Relaxed structures from a DFT study of interstitial O at the coincidence interface of NiAl(110) with two sheets of graphene

They can include metastable forms and reference structures, such as a clean host or a free molecule. Learned potentials proposed many of the starting structures, and made any amorphous part.

A periodic cell (Al54C80Ni54O), relaxed in r2SCAN+rVV10 with the first 58 atoms held:
189
Lattice="8.5725 0 0 0 12.1234 0 -4.1205 0 20.717" pbc="T T T"
C -2.242 1.199 15.523
C -0.816 1.199 15.523
C 2.044 1.199 15.521
C 3.47 1.199 15.521
C -2.959 2.412 15.52
C -0.099 2.412 15.523
C 1.327 2.412 15.523
C 4.187 2.412 15.52
C -2.242 3.624 15.518
C -0.817 3.624 15.521
C 2.045 3.624 15.52
C 3.47 3.624 15.517
C -2.959 4.836 15.518
C -0.098 4.836 15.52
C 1.327 4.836 15.518
C 4.188 4.836 15.517
C -2.242 6.049 15.521
C -0.816 6.049 15.519
C 2.044 6.049 15.517
C 3.47 6.049 15.518
C -2.959 7.262 15.518
C -0.098 7.261 15.52
C 1.327 7.261 15.518
C 4.188 7.262 15.517
C -2.242 8.473 15.518
C -0.817 8.473 15.521
C 2.045 8.473 15.52
C 3.47 8.473 15.517
C -2.959 9.685 15.52
C -0.099 9.686 15.523
C 1.327 9.686 15.523
C 4.187 9.686 15.52
C -2.242 10.898 15.523
C -0.816 10.898 15.523
C 2.044 10.899 15.521
C 3.47 10.899 15.521
C -2.96 12.11 15.522
C -0.098 12.11 15.523
C 1.327 12.11 15.521
C 4.188 12.11 15.52
Al -2.02 2.006 19.077
Al 0.838 2.009 19.075
Al 3.696 2.007 19.075
Al -2.019 6.049 19.073
Al 0.839 6.049 19.079
Al 3.695 6.049 19.073
Al -2.02 10.091 19.077
Al 0.838 10.088 19.075
Al 3.696 10.09 19.075
Ni -3.449 4.03 19.255
Ni -0.593 4.028 19.253
Ni 2.267 4.027 19.254
Ni -3.449 8.068 19.255
Ni -0.593 8.07 19.253
Ni 2.267 8.07 19.254
Ni -3.45 12.11 19.255
Ni -0.588 12.11 19.254
Ni 2.263 12.11 19.255
Al 4.956 4.029 0.45
Al 2.099 8.069 0.447
Al 4.959 8.069 0.446
Al 7.816 8.067 0.447
Al 2.1 12.11 0.45
Ni 0.672 2.007 0.472
Ni 3.53 2.007 0.474
Ni 6.386 2.008 0.472
Al 2.103 4.028 0.45
Al 7.816 4.027 0.451
Ni 0.674 6.047 0.47
Ni 6.386 6.047 0.471
Ni 3.529 6.052 0.472
Ni 0.669 10.09 0.471
Ni 3.53 10.091 0.472
Ni 6.389 10.089 0.471
Al 4.959 12.11 0.451
Al 7.815 12.111 0.451
Al 2.103 2.004 2.482
Al 4.956 2.004 2.483
Al 7.816 2.005 2.482
Ni 0.678 4.025 2.463
Ni 3.529 4.028 2.47
Ni 6.382 4.025 2.462
Al 2.104 6.046 2.481
Al 4.955 6.046 2.481
Al 7.816 6.042 2.476
Ni 0.671 8.062 2.458
Ni 3.53 8.081 2.455
Ni 6.388 8.061 2.458
Al 2.094 10.088 2.477
Al 4.965 10.087 2.478
Al 7.816 10.086 2.483
Ni 0.67 12.108 2.467
Ni 3.529 12.103 2.464
Ni 6.389 12.108 2.467
Ni 0.679 2 4.505
Ni 3.53 1.987 4.517
Ni 6.38 2 4.506
Al -0.757 4.02 4.479
Al 2.106 4.018 4.503
Al 4.953 4.018 4.503
Ni 0.671 6.04 4.502
Ni 3.529 6.031 4.513
Ni 6.388 6.039 4.502
Al -0.757 8.064 4.485
Al 2.099 8.056 4.484
Al 4.96 8.057 4.484
Ni 0.669 10.083 4.515
Ni 3.53 10.071 4.487
Ni 6.39 10.083 4.515
Al -0.757 12.105 4.506
Al 2.094 12.099 4.493
Al 4.965 12.099 4.493
Al -0.756 2.002 6.49
Al 2.102 2.002 6.531
Al 4.958 2.002 6.531
Ni 0.655 4.026 6.496
Ni 6.404 4.026 6.495
Al -0.756 6.049 6.509
Al 2.098 6.039 6.521
Al 4.961 6.039 6.519
Ni 3.53 8.042 6.477
Ni 0.668 8.067 6.495
Ni 6.391 8.067 6.494
Al -0.756 10.093 6.524
Al 2.102 10.077 6.513
Al 4.957 10.077 6.514
Ni 0.687 12.117 6.541
Ni 3.53 12.083 6.473
Ni 6.373 12.117 6.542
Ni 3.53 3.997 6.553
Ni 0.627 2.023 8.407
Ni 6.434 2.025 8.407
Ni 0.653 6.065 8.43
Ni 3.533 6.057 8.436
Ni 6.404 6.065 8.426
Ni 3.527 9.988 8.389
Ni 0.67 10.088 8.44
Ni 6.391 10.086 8.439
Ni 3.529 2.147 8.469
Al -0.756 4.05 8.634
Al 2.065 4.076 8.609
Al 4.995 4.074 8.612
Al -0.757 8.077 8.623
Al 2.089 8.051 8.612
Al 4.97 8.054 8.615
Al -0.758 12.113 8.663
Al 2.078 12.08 8.666
Al 4.986 12.079 8.669
O 3.532 0.527 9.552
C -1.602 0.014 12.223
C 1.261 0.014 12.242
C 5.545 0.015 12.233
C -0.883 1.227 12.223
C 0.541 1.227 12.229
C 4.826 1.227 12.248
C -1.602 2.438 12.208
C 1.261 2.438 12.219
C 2.685 2.437 12.233
C 5.546 2.438 12.216
C -0.883 3.651 12.189
C 0.542 3.65 12.192
C 3.403 3.65 12.201
C 4.828 3.651 12.197
C -1.602 4.864 12.177
C 1.26 4.863 12.177
C 2.685 4.863 12.178
C 5.546 4.864 12.179
C -0.883 6.076 12.172
C 0.541 6.076 12.168
C 3.404 6.076 12.168
C 4.827 6.076 12.172
C -1.602 7.288 12.171
C 1.26 7.288 12.17
C 2.685 7.288 12.169
C 5.546 7.288 12.171
C -0.883 8.501 12.179
C 0.541 8.501 12.182
C 3.403 8.501 12.183
C 4.828 8.501 12.18
C -1.602 9.713 12.195
C 1.26 9.713 12.204
C 2.684 9.714 12.206
C 5.546 9.714 12.197
C -0.883 10.925 12.213
C 0.541 10.925 12.22
C 3.403 10.926 12.236
C 4.827 10.925 12.223
C 2.685 0.014 12.265
C 3.403 1.227 12.267

A periodic cell (Al54C80Ni54O), relaxed in r2SCAN+rVV10 with the first 58 atoms held:
189
Lattice="8.5725 0 0 0 12.1234 0 -4.1205 0 20.717" pbc="T T T"
C -2.242 1.199 15.523
C -0.816 1.199 15.523
C 2.044 1.199 15.521
C 3.47 1.199 15.521
C -2.959 2.412 15.52
C -0.099 2.412 15.523
C 1.327 2.412 15.523
C 4.187 2.412 15.52
C -2.242 3.624 15.518
C -0.817 3.624 15.521
C 2.045 3.624 15.52
C 3.47 3.624 15.517
C -2.959 4.836 15.518
C -0.098 4.836 15.52
C 1.327 4.836 15.518
C 4.188 4.836 15.517
C -2.242 6.049 15.521
C -0.816 6.049 15.519
C 2.044 6.049 15.517
C 3.47 6.049 15.518
C -2.959 7.262 15.518
C -0.098 7.261 15.52
C 1.327 7.261 15.518
C 4.188 7.262 15.517
C -2.242 8.473 15.518
C -0.817 8.473 15.521
C 2.045 8.473 15.52
C 3.47 8.473 15.517
C -2.959 9.685 15.52
C -0.099 9.686 15.523
C 1.327 9.686 15.523
C 4.187 9.686 15.52
C -2.242 10.898 15.523
C -0.816 10.898 15.523
C 2.044 10.899 15.521
C 3.47 10.899 15.521
C -2.96 12.11 15.522
C -0.098 12.11 15.523
C 1.327 12.11 15.521
C 4.188 12.11 15.52
Al -2.02 2.006 19.077
Al 0.838 2.009 19.075
Al 3.696 2.007 19.075
Al -2.019 6.049 19.073
Al 0.839 6.049 19.079
Al 3.695 6.049 19.073
Al -2.02 10.091 19.077
Al 0.838 10.088 19.075
Al 3.696 10.09 19.075
Ni -3.449 4.03 19.255
Ni -0.593 4.028 19.253
Ni 2.267 4.027 19.254
Ni -3.449 8.068 19.255
Ni -0.593 8.07 19.253
Ni 2.267 8.07 19.254
Ni -3.45 12.11 19.255
Ni -0.588 12.11 19.254
Ni 2.263 12.11 19.255
Al 2.102 4.027 0.447
Al 4.958 4.03 0.447
Al 7.814 4.027 0.447
Al 4.958 8.069 0.45
Al 2.102 12.109 0.45
Ni 0.671 2.005 0.472
Ni 3.532 2.007 0.471
Ni 6.384 2.007 0.471
Ni 0.672 6.044 0.472
Ni 3.527 6.05 0.471
Ni 6.389 6.049 0.471
Al 2.099 8.068 0.451
Al 7.817 8.068 0.451
Ni 0.671 10.09 0.474
Ni 3.529 10.089 0.472
Ni 6.388 10.089 0.472
Al 4.958 12.109 0.452
Al 7.814 12.109 0.45
Al 2.107 2.008 2.478
Al 4.958 2.009 2.484
Al 7.808 2.008 2.478
Ni 0.672 4.014 2.456
Ni 3.53 4.034 2.458
Ni 6.385 4.034 2.458
Al 2.097 6.049 2.482
Al 7.819 6.049 2.482
Al 4.957 6.054 2.476
Ni 0.672 8.068 2.471
Ni 3.523 8.07 2.463
Ni 6.392 8.07 2.463
Al 2.098 10.092 2.483
Al 4.958 10.09 2.482
Al 7.818 10.092 2.483
Ni 0.672 12.116 2.464
Ni 3.531 12.111 2.468
Ni 6.385 12.111 2.468
Ni 0.671 2.024 4.488
Ni 3.532 2.012 4.516
Ni 6.384 2.012 4.516
Al -0.759 4.038 4.485
Al 2.102 4.038 4.485
Al 4.958 4.031 4.486
Ni 0.672 6.064 4.514
Ni 3.53 6.055 4.503
Ni 6.385 6.056 4.502
Al -0.752 8.077 4.503
Al 2.096 8.077 4.504
Al 4.958 8.075 4.48
Ni 0.672 10.108 4.518
Ni 3.522 10.095 4.505
Ni 6.394 10.095 4.506
Al -0.764 12.119 4.494
Al 2.107 12.119 4.494
Al 4.958 12.114 4.506
Ni 0.672 0.012 6.474
Al -0.755 2.017 6.515
Al 2.099 2.018 6.514
Al 4.957 2.001 6.525
Ni 3.533 4.027 6.496
Ni 6.382 4.027 6.496
Ni 0.671 4.053 6.479
Al 4.958 6.045 6.51
Al -0.759 6.055 6.52
Al 2.103 6.055 6.522
Ni 3.546 8.068 6.496
Ni 6.369 8.069 6.496
Al -0.757 10.092 6.532
Al 2.099 10.092 6.531
Al 4.957 10.092 6.49
Ni 3.514 12.1 6.543
Ni 6.401 12.101 6.543
Ni 0.671 8.096 6.553
Ni 3.532 2.005 8.441
Ni 6.382 2.008 8.441
Ni 0.674 2.106 8.391
Ni 0.668 6.036 8.438
Ni 3.548 6.029 8.431
Ni 6.371 6.028 8.428
Ni 3.575 10.071 8.407
Ni 6.339 10.069 8.408
Ni 0.672 9.945 8.469
Al -0.769 4.039 8.617
Al 2.112 4.043 8.613
Al 4.957 4.018 8.625
Al -0.795 8.02 8.613
Al 2.137 8.017 8.61
Al 4.958 8.043 8.635
Al -0.785 0.015 8.67
Al 2.124 0.014 8.668
Al 4.959 12.104 8.666
O 0.669 11.564 9.55
C -1.567 0.012 12.229
C 2.717 0.013 12.242
C 5.58 0.012 12.22
C -0.848 1.224 12.223
C 0.576 1.224 12.237
C 3.437 1.225 12.22
C 4.861 1.225 12.212
C -1.568 2.436 12.197
C 1.294 2.436 12.208
C 2.718 2.437 12.206
C 5.58 2.436 12.196
C -0.849 3.649 12.182
C 0.575 3.649 12.184
C 3.437 3.649 12.184
C 4.862 3.649 12.18
C -1.568 4.862 12.173
C 1.294 4.862 12.171
C 2.718 4.862 12.171
C 5.58 4.862 12.173
C -0.849 6.074 12.174
C 0.575 6.074 12.169
C 3.437 6.074 12.169
C 4.861 6.074 12.173
C -1.568 7.286 12.179
C 1.293 7.287 12.179
C 2.718 7.286 12.177
C 5.58 7.286 12.177
C -0.849 8.499 12.197
C 0.575 8.499 12.202
C 3.436 8.499 12.192
C 4.861 8.499 12.187
C -1.568 9.712 12.213
C 1.293 9.713 12.234
C 2.717 9.711 12.218
C 5.58 9.712 12.206
C -0.848 10.923 12.245
C 3.437 10.923 12.227
C 4.861 10.923 12.219
C 1.293 0.012 12.269
C 0.575 10.923 12.269

A periodic cell (Al54C80Ni54O), relaxed in r2SCAN+rVV10 with the first 58 atoms held:
189
Lattice="8.5725 0 0 0 12.1234 0 -4.1205 0 20.717" pbc="T T T"
C -2.242 1.199 15.523
C -0.816 1.199 15.523
C 2.044 1.199 15.521
C 3.47 1.199 15.521
C -2.959 2.412 15.52
C -0.099 2.412 15.523
C 1.327 2.412 15.523
C 4.187 2.412 15.52
C -2.242 3.624 15.518
C -0.817 3.624 15.521
C 2.045 3.624 15.52
C 3.47 3.624 15.517
C -2.959 4.836 15.518
C -0.098 4.836 15.52
C 1.327 4.836 15.518
C 4.188 4.836 15.517
C -2.242 6.049 15.521
C -0.816 6.049 15.519
C 2.044 6.049 15.517
C 3.47 6.049 15.518
C -2.959 7.262 15.518
C -0.098 7.261 15.52
C 1.327 7.261 15.518
C 4.188 7.262 15.517
C -2.242 8.473 15.518
C -0.817 8.473 15.521
C 2.045 8.473 15.52
C 3.47 8.473 15.517
C -2.959 9.685 15.52
C -0.099 9.686 15.523
C 1.327 9.686 15.523
C 4.187 9.686 15.52
C -2.242 10.898 15.523
C -0.816 10.898 15.523
C 2.044 10.899 15.521
C 3.47 10.899 15.521
C -2.96 12.11 15.522
C -0.098 12.11 15.523
C 1.327 12.11 15.521
C 4.188 12.11 15.52
Al -2.02 2.006 19.077
Al 0.838 2.009 19.075
Al 3.696 2.007 19.075
Al -2.019 6.049 19.073
Al 0.839 6.049 19.079
Al 3.695 6.049 19.073
Al -2.02 10.091 19.077
Al 0.838 10.088 19.075
Al 3.696 10.09 19.075
Ni -3.449 4.03 19.255
Ni -0.593 4.028 19.253
Ni 2.267 4.027 19.254
Ni -3.449 8.068 19.255
Ni -0.593 8.07 19.253
Ni 2.267 8.07 19.254
Ni -3.45 12.11 19.255
Ni -0.588 12.11 19.254
Ni 2.263 12.11 19.255
Al 2.1 4.029 0.447
Al 4.956 4.028 0.446
Al 7.816 4.027 0.447
Al 4.96 8.068 0.45
Ni 0.674 2.007 0.471
Ni 3.527 2.007 0.471
Ni 6.386 2.005 0.471
Ni 0.67 6.05 0.47
Ni 3.53 6.05 0.471
Ni 6.387 6.044 0.472
Al 2.1 8.07 0.451
Al 7.814 8.068 0.45
Ni 0.671 10.089 0.472
Ni 3.53 10.089 0.472
Ni 6.386 10.089 0.474
Al 2.101 12.109 0.45
Al 4.957 12.109 0.451
Al 7.816 12.109 0.45
Al 2.1 2.009 2.483
Al 4.951 2.008 2.478
Al 7.822 2.008 2.478
Ni 0.673 4.033 2.458
Ni 3.528 4.034 2.458
Ni 6.386 4.014 2.455
Al 4.961 6.049 2.481
Al 7.812 6.049 2.481
Al 2.1 6.053 2.476
Ni 0.666 8.07 2.463
Ni 3.534 8.07 2.462
Ni 6.386 8.067 2.47
Al 2.1 10.09 2.482
Al 4.96 10.091 2.483
Al 7.813 10.091 2.483
Ni 0.673 12.111 2.467
Ni 3.527 12.111 2.467
Ni 6.386 12.115 2.464
Ni 0.674 2.01 4.515
Ni 3.526 2.011 4.515
Ni 6.386 2.023 4.487
Al -0.756 4.038 4.484
Al 2.1 4.03 4.485
Al 4.956 4.037 4.484
Ni 0.672 6.054 4.502
Ni 3.528 6.055 4.502
Ni 6.387 6.062 4.513
Al -0.762 8.076 4.503
Al 2.1 8.074 4.479
Al 4.963 8.076 4.503
Ni 0.664 10.094 4.505
Ni 3.536 10.094 4.506
Ni 6.386 10.107 4.517
Al -0.751 12.118 4.493
Al 2.1 12.113 4.506
Al 4.951 12.118 4.493
Ni 6.387 0.01 6.473
Al -0.759 2.017 6.513
Al 2.1 2 6.524
Al 4.959 2.016 6.514
Ni 0.675 4.027 6.495
Ni 3.525 4.026 6.494
Ni 6.386 4.051 6.477
Al 2.1 6.044 6.509
Al -0.755 6.054 6.521
Al 4.955 6.054 6.519
Ni 0.689 8.067 6.496
Ni 3.512 8.068 6.495
Al -0.758 10.091 6.531
Al 2.1 10.091 6.49
Al 4.958 10.091 6.531
Ni 0.656 12.1 6.541
Ni 3.543 12.1 6.542
Ni 6.386 8.096 6.553
Ni 0.673 2.005 8.44
Ni 3.524 2.007 8.439
Ni 6.389 2.105 8.389
Ni 0.69 6.028 8.43
Ni 3.513 6.028 8.427
Ni 6.383 6.036 8.437
Ni 0.717 10.07 8.407
Ni 3.481 10.068 8.407
Ni 6.386 9.946 8.469
Al -0.746 4.043 8.611
Al 2.1 4.017 8.623
Al 4.945 4.039 8.615
Al -0.721 8.017 8.609
Al 2.1 8.043 8.634
Al 4.92 8.02 8.612
Al -0.734 0.013 8.667
Al 4.93 0.014 8.669
Al 2.101 12.103 8.664
O 6.384 11.566 9.551
C -2.177 1.168 12.237
C 0.684 1.169 12.219
C 2.109 1.169 12.212
C 4.971 1.168 12.222
C -1.458 2.38 12.206
C -0.034 2.381 12.205
C 2.828 2.38 12.194
C 4.252 2.38 12.196
C -2.177 3.593 12.183
C 0.684 3.593 12.182
C 2.109 3.593 12.179
C 4.971 3.593 12.18
C -1.459 4.805 12.169
C -0.034 4.806 12.17
C 2.827 4.806 12.171
C 4.252 4.806 12.171
C -2.178 6.018 12.168
C 0.685 6.018 12.168
C 2.108 6.018 12.172
C 4.971 6.018 12.172
C -1.459 7.231 12.178
C -0.034 7.23 12.177
C 2.827 7.23 12.177
C 4.252 7.23 12.179
C -2.177 8.443 12.201
C 0.684 8.443 12.192
C 2.109 8.443 12.188
C 4.971 8.443 12.195
C -1.46 9.656 12.233
C -0.035 9.655 12.219
C 2.828 9.656 12.206
C 4.252 9.656 12.214
C 0.684 10.867 12.228
C 2.108 10.867 12.22
C 4.972 10.867 12.245
C -0.036 12.08 12.242
C 2.828 12.079 12.22
C 4.253 12.079 12.23
C -2.177 10.867 12.267
C -1.459 12.079 12.267

A periodic cell (Al54C80Ni54O), relaxed in r2SCAN+rVV10 with the first 58 atoms held:
189
Lattice="8.5725 0 0 0 12.1234 0 -4.1205 0 20.717" pbc="T T T"
C -2.242 1.199 15.523
C -0.816 1.199 15.523
C 2.044 1.199 15.521
C 3.47 1.199 15.521
C -2.959 2.412 15.52
C -0.099 2.412 15.523
C 1.327 2.412 15.523
C 4.187 2.412 15.52
C -2.242 3.624 15.518
C -0.817 3.624 15.521
C 2.045 3.624 15.52
C 3.47 3.624 15.517
C -2.959 4.836 15.518
C -0.098 4.836 15.52
C 1.327 4.836 15.518
C 4.188 4.836 15.517
C -2.242 6.049 15.521
C -0.816 6.049 15.519
C 2.044 6.049 15.517
C 3.47 6.049 15.518
C -2.959 7.262 15.518
C -0.098 7.261 15.52
C 1.327 7.261 15.518
C 4.188 7.262 15.517
C -2.242 8.473 15.518
C -0.817 8.473 15.521
C 2.045 8.473 15.52
C 3.47 8.473 15.517
C -2.959 9.685 15.52
C -0.099 9.686 15.523
C 1.327 9.686 15.523
C 4.187 9.686 15.52
C -2.242 10.898 15.523
C -0.816 10.898 15.523
C 2.044 10.899 15.521
C 3.47 10.899 15.521
C -2.96 12.11 15.522
C -0.098 12.11 15.523
C 1.327 12.11 15.521
C 4.188 12.11 15.52
Al -2.02 2.006 19.077
Al 0.838 2.009 19.075
Al 3.696 2.007 19.075
Al -2.019 6.049 19.073
Al 0.839 6.049 19.079
Al 3.695 6.049 19.073
Al -2.02 10.091 19.077
Al 0.838 10.088 19.075
Al 3.696 10.09 19.075
Ni -3.449 4.03 19.255
Ni -0.593 4.028 19.253
Ni 2.267 4.027 19.254
Ni -3.449 8.068 19.255
Ni -0.593 8.07 19.253
Ni 2.267 8.07 19.254
Ni -3.45 12.11 19.255
Ni -0.588 12.11 19.254
Ni 2.263 12.11 19.255
Al 2.102 4.027 0.45
Al 4.958 4.026 0.45
Al 7.815 4.027 0.45
Al 2.102 8.068 0.447
Al 4.958 8.07 0.447
Al 7.815 8.068 0.447
Al 2.099 12.109 0.45
Ni 0.672 2.007 0.474
Ni 3.529 2.006 0.472
Ni 6.388 2.006 0.472
Ni 0.672 6.046 0.471
Ni 3.531 6.048 0.471
Ni 6.385 6.048 0.471
Ni 0.672 10.085 0.472
Ni 3.528 10.09 0.471
Ni 6.388 10.09 0.471
Al 4.958 12.11 0.452
Al 7.817 12.109 0.45
Al 2.098 2.008 2.482
Al 4.958 2.007 2.482
Al 7.818 2.008 2.483
Ni 0.672 4.032 2.464
Ni 3.531 4.027 2.467
Ni 6.385 4.028 2.466
Al 2.108 6.048 2.478
Al 4.958 6.049 2.483
Al 7.809 6.048 2.478
Ni 0.672 8.055 2.456
Ni 3.531 8.074 2.458
Ni 6.386 8.074 2.458
Al 2.098 10.089 2.481
Al 4.958 10.093 2.476
Al 7.819 10.089 2.482
Ni 0.672 12.107 2.47
Ni 3.524 12.11 2.463
Ni 6.393 12.11 2.463
Ni 0.673 2.023 4.517
Ni 3.522 2.01 4.505
Ni 6.395 2.01 4.505
Al -0.763 4.034 4.493
Al 2.108 4.034 4.493
Al 4.959 4.028 4.505
Ni 3.532 6.05 4.515
Ni 0.673 6.062 4.488
Ni 6.384 6.05 4.514
Al -0.758 8.076 4.484
Al 2.103 8.076 4.485
Al 4.959 8.069 4.485
Ni 0.672 10.102 4.513
Ni 3.531 10.093 4.502
Ni 6.386 10.094 4.502
Al -0.751 12.115 4.503
Al 2.096 12.115 4.503
Al 4.958 12.113 4.479
Al -0.756 2.006 6.53
Al 2.101 2.006 6.531
Al 4.958 2.005 6.489
Ni 0.672 4.049 6.473
Ni 3.516 4.014 6.542
Ni 6.402 4.014 6.541
Al 4.959 6.039 6.523
Al -0.755 6.054 6.513
Al 2.1 6.054 6.516
Ni 0.672 8.089 6.478
Ni 3.534 8.064 6.495
Ni 6.384 8.065 6.495
Al -0.758 10.092 6.52
Al 2.104 10.092 6.52
Al 4.958 10.082 6.51
Ni 3.546 12.105 6.495
Ni 6.37 12.105 6.495
Ni 0.673 0.01 6.552
Ni 3.577 1.982 8.406
Ni 6.34 1.985 8.406
Ni 3.537 6.043 8.441
Ni 6.385 6.043 8.438
Ni 0.669 6.142 8.39
Ni 0.675 10.074 8.436
Ni 3.544 10.066 8.428
Ni 6.371 10.064 8.428
Ni 0.673 1.858 8.468
Al -0.768 8.079 8.616
Al 2.113 8.075 8.611
Al 4.959 8.056 8.624
Al -0.794 12.056 8.609
Al 2.138 12.057 8.613
Al 4.96 12.079 8.632
Al -0.779 4.049 8.668
Al 4.959 4.016 8.667
Al 2.127 4.053 8.666
O 0.676 3.475 9.551
C -1.602 0.004 12.186
C 1.259 0.004 12.191
C 2.684 0.003 12.188
C 5.546 0.004 12.184
C -0.883 1.216 12.211
C 0.541 1.217 12.22
C 3.403 1.217 12.203
C 4.827 1.217 12.199
C -1.602 2.428 12.225
C 2.682 2.428 12.23
C 5.546 2.428 12.215
C 3.402 3.64 12.227
C 4.827 3.64 12.218
C -1.602 4.853 12.229
C 2.683 4.853 12.229
C 5.546 4.853 12.216
C -0.883 6.065 12.214
C 0.54 6.064 12.216
C 3.403 6.065 12.204
C 4.826 6.065 12.202
C -1.602 7.277 12.188
C 1.259 7.277 12.19
C 2.684 7.277 12.189
C 5.546 7.277 12.186
C -0.884 8.49 12.173
C 0.541 8.489 12.174
C 3.402 8.49 12.177
C 4.827 8.49 12.174
C -1.603 9.703 12.17
C 1.26 9.702 12.17
C 2.684 9.702 12.172
C 5.546 9.702 12.171
C -0.883 10.914 12.176
C 0.541 10.914 12.175
C 3.403 10.914 12.176
C 4.827 10.914 12.175
C 1.259 2.429 12.257
C -0.882 3.64 12.253
C 0.541 3.64 12.277
C 1.258 4.852 12.252

A periodic cell (Al54C80Ni54O), relaxed in r2SCAN+rVV10 with the first 58 atoms held:
189
Lattice="8.5725 0 0 0 12.1234 0 -4.1205 0 20.717" pbc="T T T"
C -2.242 1.199 15.523
C -0.816 1.199 15.523
C 2.044 1.199 15.521
C 3.47 1.199 15.521
C -2.959 2.412 15.52
C -0.099 2.412 15.523
C 1.327 2.412 15.523
C 4.187 2.412 15.52
C -2.242 3.624 15.518
C -0.817 3.624 15.521
C 2.045 3.624 15.52
C 3.47 3.624 15.517
C -2.959 4.836 15.518
C -0.098 4.836 15.52
C 1.327 4.836 15.518
C 4.188 4.836 15.517
C -2.242 6.049 15.521
C -0.816 6.049 15.519
C 2.044 6.049 15.517
C 3.47 6.049 15.518
C -2.959 7.262 15.518
C -0.098 7.261 15.52
C 1.327 7.261 15.518
C 4.188 7.262 15.517
C -2.242 8.473 15.518
C -0.817 8.473 15.521
C 2.045 8.473 15.52
C 3.47 8.473 15.517
C -2.959 9.685 15.52
C -0.099 9.686 15.523
C 1.327 9.686 15.523
C 4.187 9.686 15.52
C -2.242 10.898 15.523
C -0.816 10.898 15.523
C 2.044 10.899 15.521
C 3.47 10.899 15.521
C -2.96 12.11 15.522
C -0.098 12.11 15.523
C 1.327 12.11 15.521
C 4.188 12.11 15.52
Al -2.02 2.006 19.077
Al 0.838 2.009 19.075
Al 3.696 2.007 19.075
Al -2.019 6.049 19.073
Al 0.839 6.049 19.079
Al 3.695 6.049 19.073
Al -2.02 10.091 19.077
Al 0.838 10.088 19.075
Al 3.696 10.09 19.075
Ni -3.449 4.03 19.255
Ni -0.593 4.028 19.253
Ni 2.267 4.027 19.254
Ni -3.449 8.068 19.255
Ni -0.593 8.07 19.253
Ni 2.267 8.07 19.254
Ni -3.45 12.11 19.255
Ni -0.588 12.11 19.254
Ni 2.263 12.11 19.255
Al 2.099 4.029 0.447
Al 4.959 4.03 0.446
Al 7.815 4.027 0.447
Al 4.959 8.071 0.449
Al 2.103 12.112 0.45
Ni 0.673 2.007 0.471
Ni 3.53 2.013 0.472
Ni 6.385 2.007 0.471
Ni 0.669 6.05 0.47
Ni 6.39 6.05 0.471
Ni 3.529 6.052 0.471
Al 2.1 8.071 0.45
Al 7.815 8.071 0.451
Ni 0.672 10.091 0.472
Ni 3.53 10.091 0.474
Ni 6.386 10.091 0.472
Al 4.956 12.112 0.452
Al 7.815 12.111 0.451
Al 2.104 2.009 2.482
Al 4.955 2.009 2.482
Al 7.815 2.004 2.476
Ni 0.67 4.024 2.458
Ni 3.529 4.043 2.456
Ni 6.388 4.024 2.458
Al 2.093 6.05 2.478
Al 4.965 6.05 2.478
Al 7.816 6.049 2.483
Ni 0.67 8.07 2.467
Ni 3.529 8.066 2.464
Ni 6.388 8.07 2.467
Al 2.103 10.09 2.483
Al 4.955 10.089 2.483
Al 7.815 10.091 2.482
Ni 0.677 12.111 2.463
Ni 3.529 12.114 2.471
Ni 6.381 12.111 2.463
Ni 0.67 2.005 4.503
Ni 3.529 1.996 4.514
Ni 6.388 2.004 4.503
Al -0.757 4.029 4.485
Al 2.098 4.021 4.485
Al 4.96 4.022 4.485
Ni 0.669 6.048 4.516
Ni 3.529 6.036 4.488
Ni 6.39 6.048 4.515
Al -0.757 8.07 4.505
Al 2.093 8.064 4.493
Al 4.965 8.064 4.493
Ni 0.679 10.088 4.505
Ni 3.529 10.075 4.518
Ni 6.379 10.088 4.506
Al -0.757 12.108 4.48
Al 2.105 12.106 4.503
Al 4.952 12.106 4.503
Al -0.757 2.016 6.511
Al 2.098 2.006 6.52
Al 4.96 2.006 6.52
Ni 0.667 4.034 6.496
Ni 3.529 4.009 6.478
Ni 6.39 4.034 6.495
Al 2.101 6.043 6.516
Al 4.957 6.044 6.513
Al -0.757 6.06 6.524
Ni 3.529 8.049 6.473
Ni 0.686 8.084 6.542
Ni 6.372 8.084 6.541
Al -0.757 10.093 6.49
Al 2.101 10.092 6.531
Al 4.957 10.092 6.531
Ni 0.655 12.116 6.496
Ni 6.403 12.116 6.495
Ni 3.529 12.088 6.553
Ni 0.657 2.033 8.43
Ni 3.527 2.024 8.436
Ni 6.402 2.035 8.428
Ni 3.532 5.957 8.39
Ni 0.664 6.056 8.442
Ni 6.39 6.056 8.439
Ni 0.625 10.116 8.408
Ni 6.434 10.114 8.407
Ni 3.529 10.241 8.469
Al -0.759 0.019 8.63
Al 2.063 0.042 8.614
Al 4.996 0.043 8.611
Al -0.758 4.042 8.625
Al 2.089 4.023 8.611
Al 4.969 4.02 8.617
Al 2.076 8.046 8.665
Al 4.981 8.049 8.668
Al -0.758 8.082 8.667
O 3.526 8.625 9.551
C -1.579 0.002 12.184
C 1.282 0.003 12.187
C 2.707 0.002 12.188
C 5.568 0.002 12.185
C -0.861 1.215 12.175
C 0.564 1.215 12.174
C 3.426 1.215 12.174
C 4.85 1.215 12.174
C -1.58 2.427 12.17
C 1.283 2.427 12.171
C 2.707 2.427 12.17
C 5.569 2.427 12.17
C -0.861 3.64 12.175
C 0.564 3.64 12.177
C 3.425 3.64 12.176
C 4.85 3.64 12.173
C -1.579 4.853 12.188
C 1.282 4.852 12.191
C 2.707 4.853 12.191
C 5.569 4.853 12.19
C -0.86 6.065 12.206
C 0.564 6.065 12.206
C 3.426 6.065 12.218
C 4.85 6.065 12.216
C -1.579 7.277 12.221
C 1.284 7.277 12.231
C 5.568 7.277 12.234
C -0.86 8.489 12.222
C 0.565 8.489 12.229
C -1.58 9.701 12.216
C 1.284 9.701 12.229
C 5.569 9.701 12.228
C -0.86 10.913 12.2
C 0.564 10.913 12.202
C 3.425 10.912 12.217
C 4.85 10.913 12.209
C 2.708 7.278 12.252
C 3.426 8.489 12.278
C 4.849 8.489 12.259
C 2.708 9.7 12.253
